Relaxed surfaces of SnO2 (Pbcn)

Miller indices refer to the conventional cell with roughly a = 4.7 Å, b = 5.7 Å, c = 15.8 Å. A slab's termination, or an adsorbate's site, needn't be the most stable one. Unless it was free, the lattice is the bulk crystal's, which may come from another functional.

A (100) slab (48 O and 24 Sn atoms), relaxed in r2SCAN+rVV10:
72
Lattice="5.7456 0 0 0 15.8761 0 0 0 23.4795" pbc="T T F"
O 1.38 2.822 7
O 4.366 10.761 7
O 5.212 0.395 7.096
O 0.534 8.333 7.096
O 2.28 5.712 7.177
O 3.466 13.65 7.177
Sn 0.794 1.369 8.198
Sn 2.397 4.019 8.219
Sn 0.932 6.741 8.182
Sn 4.951 9.307 8.198
Sn 3.349 11.958 8.219
Sn 4.814 14.679 8.182
O 4.932 7.435 9.125
O 0.813 15.373 9.125
O 0.854 4.895 9.224
O 4.891 12.833 9.224
O 2.399 2.205 9.276
O 3.346 10.143 9.276
O 5.232 2.223 9.531
O 3.81 4.811 9.488
O 0.513 10.161 9.531
O 1.935 12.749 9.488
O 2.142 7.531 9.587
O 3.604 15.47 9.587
Sn 3.695 6.608 10.535
Sn 2.05 14.546 10.535
Sn 3.687 1.37 10.613
Sn 5.427 3.992 10.57
Sn 2.058 9.308 10.613
Sn 0.319 11.93 10.57
O 2.139 0.454 11.584
O 5.221 5.752 11.602
O 3.606 8.392 11.584
O 0.525 13.69 11.602
O 3.934 3.105 11.699
O 1.812 11.043 11.699
O 1.061 3.105 11.781
O 4.684 11.043 11.781
O 5.012 0.454 11.896
O 2.348 5.752 11.878
O 0.733 8.392 11.896
O 3.398 13.69 11.878
Sn 0.814 1.37 12.867
Sn 2.554 3.992 12.91
Sn 0.822 6.608 12.945
Sn 4.931 9.308 12.867
Sn 3.191 11.93 12.91
Sn 4.923 14.546 12.945
O 2.36 2.223 13.948
O 5.014 7.531 13.893
O 3.386 10.161 13.948
O 0.731 15.47 13.893
O 0.938 4.811 13.992
O 4.808 12.749 13.992
O 5.272 2.205 14.204
O 0.474 10.143 14.204
O 3.727 4.895 14.255
O 2.019 12.833 14.255
O 2.06 7.435 14.355
O 3.686 15.373 14.355
Sn 3.667 1.369 15.282
Sn 5.27 4.019 15.26
Sn 3.804 6.741 15.298
Sn 2.078 9.307 15.282
Sn 0.476 11.958 15.26
Sn 1.941 14.679 15.298
O 5.153 5.712 16.303
O 0.593 13.65 16.303
O 2.339 0.395 16.383
O 3.407 8.333 16.383
O 4.253 2.822 16.479
O 1.493 10.761 16.479

A (100) slab with CO added as an adsorbate (1 C, 49 O and 24 Sn atoms), relaxed in r2SCAN+rVV10 with the first 48 atoms held:
74
Lattice="5.7456 0 0 0 15.8761 0 0 0 23.4795" pbc="T T F"
O 5.212 0.395 5.846
O 1.38 2.822 5.75
O 0.534 8.333 5.846
O 4.366 10.761 5.75
O 2.28 5.712 5.927
O 3.466 13.65 5.927
Sn 0.794 1.369 6.948
Sn 0.932 6.741 6.932
Sn 4.951 9.307 6.948
Sn 4.814 14.679 6.932
Sn 2.397 4.019 6.969
Sn 3.349 11.958 6.969
O 4.932 7.435 7.875
O 0.813 15.373 7.875
O 2.399 2.205 8.026
O 0.854 4.895 7.974
O 3.346 10.143 8.026
O 4.891 12.833 7.974
O 3.81 4.811 8.238
O 1.935 12.749 8.238
O 5.232 2.223 8.281
O 2.142 7.531 8.337
O 0.513 10.161 8.281
O 3.604 15.47 8.337
Sn 5.427 3.992 9.32
Sn 3.695 6.608 9.285
Sn 0.319 11.93 9.32
Sn 2.05 14.546 9.285
Sn 3.687 1.37 9.363
Sn 2.058 9.308 9.363
O 2.139 0.454 10.334
O 3.606 8.392 10.334
O 3.934 3.105 10.449
O 5.221 5.752 10.352
O 1.812 11.043 10.449
O 0.525 13.69 10.352
O 1.061 3.105 10.531
O 4.684 11.043 10.531
O 5.012 0.454 10.646
O 2.348 5.752 10.628
O 0.733 8.392 10.646
O 3.398 13.69 10.628
Sn 0.814 1.37 11.617
Sn 4.931 9.308 11.617
Sn 2.554 3.992 11.66
Sn 0.822 6.608 11.695
Sn 3.191 11.93 11.66
Sn 4.923 14.546 11.695
O 5.014 7.526 12.638
O 0.728 15.472 12.647
O 2.357 2.225 12.701
O 0.938 4.811 12.743
O 3.38 10.152 12.676
O 4.802 12.754 12.74
O 5.268 2.204 12.951
O 3.728 4.894 13.007
O 0.446 10.123 12.997
O 1.991 12.818 12.999
O 2.061 7.428 13.114
O 3.682 15.373 13.096
Sn 3.663 1.363 14.031
Sn 5.27 4.014 14.009
Sn 3.812 6.738 14.046
Sn 2.091 9.307 14.011
Sn 0.434 11.946 14.048
Sn 1.943 14.663 14.036
O 2.347 0.377 15.133
O 5.154 5.705 15.058
O 3.435 8.347 15.12
O 0.616 13.647 15.075
O 4.249 2.819 15.229
O 1.603 10.787 15.205
C 4.555 11.314 15.816
O 4.204 11.092 16.855

A (100) slab (48 O and 24 Sn atoms), relaxed in HSE06+D4 with the first 48 atoms held:
72
Lattice="5.7456 0 0 0 15.8761 0 0 0 23.4795" pbc="T T F"
O 5.212 0.395 5.846
O 1.38 2.822 5.75
O 0.534 8.333 5.846
O 4.366 10.761 5.75
O 2.28 5.712 5.927
O 3.466 13.65 5.927
Sn 0.794 1.369 6.948
Sn 0.932 6.741 6.932
Sn 4.951 9.307 6.948
Sn 4.814 14.679 6.932
Sn 2.397 4.019 6.969
Sn 3.349 11.958 6.969
O 4.932 7.435 7.875
O 0.813 15.373 7.875
O 2.399 2.205 8.026
O 0.854 4.895 7.974
O 3.346 10.143 8.026
O 4.891 12.833 7.974
O 3.81 4.811 8.238
O 1.935 12.749 8.238
O 5.232 2.223 8.281
O 2.142 7.531 8.337
O 0.513 10.161 8.281
O 3.604 15.47 8.337
Sn 5.427 3.992 9.32
Sn 3.695 6.608 9.285
Sn 0.319 11.93 9.32
Sn 2.05 14.546 9.285
Sn 3.687 1.37 9.363
Sn 2.058 9.308 9.363
O 2.139 0.454 10.334
O 3.606 8.392 10.334
O 3.934 3.105 10.449
O 5.221 5.752 10.352
O 1.812 11.043 10.449
O 0.525 13.69 10.352
O 1.061 3.105 10.531
O 4.684 11.043 10.531
O 5.012 0.454 10.646
O 2.348 5.752 10.628
O 0.733 8.392 10.646
O 3.398 13.69 10.628
Sn 0.814 1.37 11.617
Sn 4.931 9.308 11.617
Sn 2.554 3.992 11.66
Sn 0.822 6.608 11.695
Sn 3.191 11.93 11.66
Sn 4.923 14.546 11.695
O 5.016 7.532 12.631
O 0.729 15.47 12.631
O 2.359 2.224 12.684
O 0.933 4.809 12.731
O 3.386 10.162 12.684
O 4.812 12.747 12.731
O 5.272 2.204 12.941
O 0.473 10.142 12.941
O 3.717 4.9 12.995
O 2.028 12.838 12.995
O 2.057 7.437 13.095
O 3.689 15.375 13.095
Sn 3.665 1.372 14.007
Sn 5.258 4.021 13.984
Sn 3.804 6.747 14.024
Sn 2.081 9.31 14.007
Sn 0.488 11.96 13.984
Sn 1.942 14.685 14.024
O 5.14 5.707 15.018
O 0.606 13.645 15.018
O 2.35 0.391 15.102
O 3.396 8.329 15.102
O 4.258 2.818 15.193
O 1.488 10.756 15.193

A (100) slab with CO added as an adsorbate (1 C, 49 O and 24 Sn atoms), relaxed in HSE06+D4 with the first 48 atoms held:
74
Lattice="5.7456 0 0 0 15.8761 0 0 0 23.4795" pbc="T T F"
O 5.212 0.395 5.846
O 1.38 2.822 5.75
O 0.534 8.333 5.846
O 4.366 10.761 5.75
O 2.28 5.712 5.927
O 3.466 13.65 5.927
Sn 0.794 1.369 6.948
Sn 0.932 6.741 6.932
Sn 4.951 9.307 6.948
Sn 4.814 14.679 6.932
Sn 2.397 4.019 6.969
Sn 3.349 11.958 6.969
O 4.932 7.435 7.875
O 0.813 15.373 7.875
O 2.399 2.205 8.026
O 0.854 4.895 7.974
O 3.346 10.143 8.026
O 4.891 12.833 7.974
O 3.81 4.811 8.238
O 1.935 12.749 8.238
O 5.232 2.223 8.281
O 2.142 7.531 8.337
O 0.513 10.161 8.281
O 3.604 15.47 8.337
Sn 5.427 3.992 9.32
Sn 3.695 6.608 9.285
Sn 0.319 11.93 9.32
Sn 2.05 14.546 9.285
Sn 3.687 1.37 9.363
Sn 2.058 9.308 9.363
O 2.139 0.454 10.334
O 3.606 8.392 10.334
O 3.934 3.105 10.449
O 5.221 5.752 10.352
O 1.812 11.043 10.449
O 0.525 13.69 10.352
O 1.061 3.105 10.531
O 4.684 11.043 10.531
O 5.012 0.454 10.646
O 2.348 5.752 10.628
O 0.733 8.392 10.646
O 3.398 13.69 10.628
Sn 0.814 1.37 11.617
Sn 4.931 9.308 11.617
Sn 2.554 3.992 11.66
Sn 0.822 6.608 11.695
Sn 3.191 11.93 11.66
Sn 4.923 14.546 11.695
O 5.017 7.534 12.634
O 0.732 15.464 12.626
O 2.367 2.213 12.662
O 0.937 4.815 12.73
O 3.386 10.163 12.686
O 4.814 12.748 12.733
O 0.473 10.14 12.942
O 5.303 2.184 12.986
O 3.741 4.884 12.99
O 2.029 12.834 12.998
O 2.056 7.435 13.09
O 3.689 15.366 13.103
Sn 3.656 1.37 13.987
Sn 5.295 4.013 14.021
Sn 3.8 6.733 14.013
Sn 2.083 9.306 14.007
Sn 0.488 11.956 13.984
Sn 1.935 14.682 14.025
O 5.11 5.707 15.043
O 0.608 13.64 15.025
O 2.329 0.401 15.091
O 3.387 8.314 15.101
O 4.151 2.844 15.169
O 1.487 10.753 15.194
C 1.191 3.439 15.843
O 1.58 3.257 16.87
